Relaxed structures: Pnma GeSe(001) on Fm-3m BaO(100)

3 cells of GeSe(001) on 8 of BaO(100), with [010] along [001]; the film is strained by +1.2% and −2.9% in the plane and +1.9% along its normal. The learned potential PET-MAD placed the film on the substrate, for up to three pairs of terminations. DFT then relaxed up to 6 Å on each side of the interface, with the rest of the substrate held and the rest of the film rigid, and the same atoms of each slab alone.

The interface (56 Ba, 60 Ge, 56 O and 60 Se atoms), relaxed in r2SCAN+rVV10:
232
Lattice="7.8013 7.8013 0 -7.8013 7.8013 0 0 0 56" pbc="T T F"
Ba -0.001 3.9 6.641
Ba 3.9 3.899 6.641
Ba -3.901 7.8 6.641
Ba -0.001 7.8 6.641
Ba 3.9 7.8 6.641
Ba 7.801 7.8 6.641
Ba 0 11.701 6.641
Ba 3.9 11.701 6.641
O -1.955 5.843 6.779
O 1.946 5.843 6.779
O -5.856 9.743 6.779
O -1.955 9.743 6.779
O 1.945 9.743 6.779
O 5.846 9.743 6.779
O -1.955 13.644 6.779
O 1.946 13.644 6.779
O -0.007 3.905 9.312
O 3.893 3.905 9.312
O -3.908 7.806 9.312
O -0.007 7.806 9.312
O 3.893 7.806 9.312
O 7.794 7.806 9.312
O -0.007 11.706 9.312
O 3.893 11.706 9.312
Ba -1.947 1.954 9.37
Ba 1.953 1.954 9.37
Ba -5.848 5.855 9.37
Ba -1.947 5.855 9.37
Ba 1.953 5.855 9.37
Ba 5.854 5.855 9.37
Ba -1.947 9.755 9.37
Ba 1.953 9.755 9.37
Ba 0 0 12.151
O -1.95 1.95 12.151
O 1.95 1.95 12.151
Ba -3.901 3.901 12.151
Ba 0 3.901 12.151
Ba 3.901 3.901 12.151
O -5.851 5.851 12.151
O -1.95 5.851 12.151
O 1.95 5.851 12.151
O 5.851 5.851 12.151
Ba -3.901 7.801 12.151
Ba 0 7.801 12.151
Ba 3.901 7.801 12.151
O -1.95 9.752 12.151
O 1.95 9.752 12.151
Ba 0 11.702 12.151
O 0 0 14.909
Ba -1.95 1.95 14.909
Ba 1.95 1.95 14.909
O -3.901 3.901 14.909
O 0 3.901 14.909
O 3.901 3.901 14.909
Ba -5.851 5.851 14.909
Ba -1.95 5.851 14.909
Ba 1.95 5.851 14.909
Ba 5.851 5.851 14.909
O -3.901 7.801 14.909
O 0 7.801 14.909
O 3.901 7.801 14.909
Ba -1.95 9.752 14.909
Ba 1.95 9.752 14.909
O 0 11.702 14.909
Ba 0 0 17.667
O -1.95 1.95 17.667
O 1.95 1.95 17.667
Ba -3.901 3.901 17.667
Ba 0 3.901 17.667
Ba 3.901 3.901 17.667
O -5.851 5.851 17.667
O -1.95 5.851 17.667
O 1.95 5.851 17.667
O 5.851 5.851 17.667
Ba -3.901 7.801 17.667
Ba 0 7.801 17.667
Ba 3.901 7.801 17.667
O -1.95 9.752 17.667
O 1.95 9.752 17.667
Ba 0 11.702 17.667
Ba 1.931 1.954 20.447
Ba -1.945 5.824 20.398
Ba 5.782 5.898 20.41
Ba 1.931 9.745 20.42
Ba -1.99 9.756 20.443
O 0 11.677 20.445
Ba 1.922 13.669 20.44
O -0.01 3.889 20.518
Ba 1.968 5.81 20.484
O -3.898 7.771 20.503
O 0.036 7.815 20.514
Ba 5.873 9.712 20.477
O 3.86 11.64 20.506
O -3.9 11.692 20.529
O -0.013 15.583 20.525
O 3.83 7.849 20.556
O -1.911 5.752 22.956
O 1.947 5.795 23.047
O 5.763 5.914 22.987
O -5.859 9.73 23.017
O 5.868 9.722 23.044
O -1.952 9.752 22.986
O 1.884 13.609 22.985
Ba -3.793 3.905 23.137
Ba -0.284 11.962 23.095
Ba -0.073 7.662 23.15
Ba -3.942 7.788 23.172
Ba 0.039 0.053 23.331
Ba 0.006 3.871 23.278
Ba -3.973 11.616 23.342
Ba 3.979 7.678 23.359
O 2.069 9.569 23.807
Ge 1.242 10.309 25.211
Ge -4.334 5.571 25.933
Ge -1.865 7.992 25.935
Se -1.111 12.556 26.817
Se -6.059 7.108 26.93
Se -3.442 9.702 26.929
Se 0.342 8.579 26.956
Se 2.893 11.173 27.003
Se -2.462 6.14 27.515
Ge -0.653 4.317 27.62
Ge 2.061 6.741 27.6
Ge 4.713 9.415 27.596
Ge -1.801 10.895 28.506
Ge 0.548 13.255 28.503
Ge -4.528 8.181 28.703
Se 1.534 2.117 29.276
Se -2.046 3.108 29.323
Se 4.133 4.675 29.321
Se 0.55 5.712 29.324
Se 6.77 7.32 29.317
Se 3.156 8.31 29.257
Ge -3.9 4.91 29.915
Ge -1.255 7.562 29.917
Ge 1.338 10.115 29.859
Ge 0.078 0.977 31.046
Ge 2.671 3.57 31.048
Ge 5.274 6.174 31.024
Se -2.356 6.013 31.586
Se 0.282 8.617 31.622
Se 2.84 11.176 31.615
Se -5.961 7.016 31.693
Se -3.361 9.616 31.693
Se -0.76 12.217 31.693
Ge -0.576 4.236 32.192
Ge 2.025 6.837 32.192
Ge 4.625 9.437 32.192
Ge -4.479 8.137 33.423
Ge -1.878 10.737 33.423
Ge 0.722 13.338 33.423
Se -2.06 3.117 33.919
Se 0.541 5.717 33.919
Se 3.141 8.318 33.919
Se 1.547 2.098 34.028
Se 4.147 4.698 34.028
Se 6.748 7.298 34.028
Ge -3.84 4.872 34.518
Ge -1.24 7.473 34.518
Ge 1.361 10.073 34.518
Ge 0.061 0.978 35.754
Ge 2.662 3.578 35.754
Ge 5.262 6.178 35.754
Se -2.353 5.995 36.245
Se 0.247 8.595 36.245
Se 2.848 11.195 36.245
Se -5.961 7.016 36.351
Se -3.361 9.616 36.351
Se -0.76 12.217 36.351
Ge -0.576 4.236 36.85
Ge 2.025 6.837 36.85
Ge 4.625 9.437 36.85
Ge -4.479 8.137 38.081
Ge -1.878 10.737 38.081
Ge 0.722 13.338 38.081
Se -2.06 3.117 38.577
Se 0.541 5.717 38.577
Se 3.141 8.318 38.577
Se 1.547 2.098 38.686
Se 4.147 4.698 38.686
Se 6.748 7.298 38.686
Ge -3.84 4.872 39.175
Ge -1.24 7.473 39.175
Ge 1.361 10.073 39.175
Ge 0.061 0.978 40.411
Ge 2.662 3.578 40.411
Ge 5.262 6.178 40.411
Se -2.353 5.995 40.903
Se 0.247 8.595 40.903
Se 2.848 11.195 40.903
Se -5.961 7.016 41.009
Se -3.361 9.616 41.009
Se -0.76 12.217 41.009
Ge -0.576 4.236 41.508
Ge 2.025 6.837 41.508
Ge 4.625 9.437 41.508
Ge -4.479 8.137 42.739
Ge -1.878 10.737 42.739
Ge 0.722 13.338 42.739
Se -2.06 3.117 43.235
Se 0.541 5.717 43.235
Se 3.141 8.318 43.235
Se 1.547 2.098 43.343
Se 4.147 4.698 43.343
Se 6.748 7.298 43.343
Ge -3.821 4.866 43.929
Ge -1.221 7.467 43.929
Ge 1.38 10.067 43.929
Ge 0.022 1.023 45.048
Ge 2.622 3.623 45.048
Ge 5.222 6.224 45.048
Se -2.322 5.969 45.644
Se 0.278 8.57 45.644
Se 2.879 11.17 45.644
Se -5.987 7.039 45.707
Se -3.386 9.639 45.707
Se -0.786 12.239 45.707
Ge -0.553 4.2 46.274
Ge 2.048 6.8 46.274
Ge 4.648 9.401 46.274
Ge -4.484 8.137 47.402
Ge -1.884 10.738 47.402
Ge 0.717 13.338 47.402
Se 1.493 2.159 47.864
Se 4.093 4.759 47.864
Se 6.694 7.359 47.864
Se -2.123 3.17 47.976
Se 0.477 5.77 47.976
Se 3.078 8.371 47.976
Ge -0.533 1.587 49.249
Ge 2.067 4.187 49.249
Ge 4.668 6.787 49.249

The strained slab of Pnma GeSe(001) alone (60 Ge and 60 Se atoms), relaxed in r2SCAN+rVV10:
120
Lattice="7.8013 7.8013 0 -7.8013 7.8013 0 0 0 38.4" pbc="T T F"
Ge -4.467 5.386 7.46
Ge -1.867 7.986 7.46
Ge 0.733 10.588 7.459
Se -6.062 6.977 8.694
Se -3.461 9.578 8.694
Se -0.861 12.179 8.694
Se -2.481 6 8.889
Se 0.12 8.601 8.889
Se 2.72 11.201 8.889
Ge -0.656 4.176 9.282
Ge 1.945 6.777 9.281
Ge 4.544 9.377 9.281
Ge -4.501 8.016 10.419
Ge -1.901 10.617 10.42
Ge 0.7 13.217 10.42
Se 1.525 1.988 10.986
Se -2.132 3.05 10.992
Se 4.126 4.589 10.987
Se 0.47 5.651 10.993
Se 6.726 7.189 10.986
Se 3.07 8.251 10.993
Ge -3.942 4.86 11.63
Ge -1.341 7.46 11.63
Ge 1.259 10.061 11.63
Ge 0.026 0.887 12.718
Ge 2.626 3.487 12.717
Ge 5.227 6.088 12.717
Se -2.406 5.925 13.338
Se 0.194 8.525 13.338
Se 2.795 11.125 13.338
Se -6.021 6.936 13.424
Se -3.42 9.537 13.424
Se -0.82 12.137 13.424
Ge -0.635 4.156 13.922
Ge 1.965 6.757 13.922
Ge 4.566 9.357 13.922
Ge -4.538 8.057 15.153
Ge -1.938 10.658 15.153
Ge 0.663 13.258 15.153
Se -2.119 3.037 15.65
Se 0.481 5.638 15.65
Se 3.081 8.238 15.65
Se 1.487 2.018 15.758
Se 4.088 4.618 15.758
Se 6.688 7.219 15.758
Ge -3.9 4.793 16.248
Ge -1.299 7.393 16.248
Ge 1.301 9.993 16.248
Ge 0.002 0.898 17.484
Ge 2.602 3.498 17.484
Ge 5.202 6.099 17.484
Se -2.413 5.915 17.976
Se 0.188 8.515 17.976
Se 2.788 11.116 17.976
Se -6.021 6.936 18.081
Se -3.42 9.537 18.081
Se -0.82 12.137 18.081
Ge -0.635 4.156 18.58
Ge 1.965 6.757 18.58
Ge 4.566 9.357 18.58
Ge -4.538 8.057 19.811
Ge -1.938 10.658 19.811
Ge 0.663 13.258 19.811
Se -2.119 3.037 20.307
Se 0.481 5.638 20.307
Se 3.081 8.238 20.307
Se 1.487 2.018 20.416
Se 4.088 4.618 20.416
Se 6.688 7.219 20.416
Ge -3.9 4.793 20.905
Ge -1.299 7.393 20.905
Ge 1.301 9.993 20.905
Ge 0.002 0.898 22.142
Ge 2.602 3.498 22.142
Ge 5.202 6.099 22.142
Se -2.413 5.915 22.633
Se 0.188 8.515 22.633
Se 2.788 11.116 22.633
Se -6.021 6.936 22.739
Se -3.42 9.537 22.739
Se -0.82 12.137 22.739
Ge -0.635 4.156 23.238
Ge 1.965 6.757 23.238
Ge 4.566 9.357 23.238
Ge -4.538 8.057 24.469
Ge -1.938 10.658 24.469
Ge 0.663 13.258 24.469
Se -2.119 3.037 24.965
Se 0.481 5.638 24.965
Se 3.081 8.238 24.965
Se 1.487 2.018 25.074
Se 4.088 4.618 25.074
Se 6.688 7.219 25.074
Ge -3.881 4.786 25.659
Ge -1.28 7.387 25.659
Ge 1.32 9.987 25.659
Ge -0.038 0.943 26.778
Ge 2.562 3.544 26.778
Ge 5.163 6.144 26.778
Se -2.382 5.89 27.374
Se -6.046 6.959 27.437
Se 0.219 8.49 27.374
Se -3.446 9.559 27.437
Se 2.819 11.091 27.374
Se -0.845 12.16 27.437
Ge -0.612 4.12 28.004
Ge 1.988 6.721 28.004
Ge 4.588 9.321 28.004
Ge -4.543 8.057 29.132
Ge -1.943 10.658 29.132
Ge 0.657 13.258 29.132
Se 1.433 2.079 29.594
Se 4.033 4.679 29.594
Se 6.634 7.28 29.594
Se -2.183 3.09 29.706
Se 0.417 5.69 29.706
Se 3.018 8.291 29.706
Ge -0.593 1.507 30.979
Ge 2.007 4.107 30.979
Ge 4.608 6.708 30.979
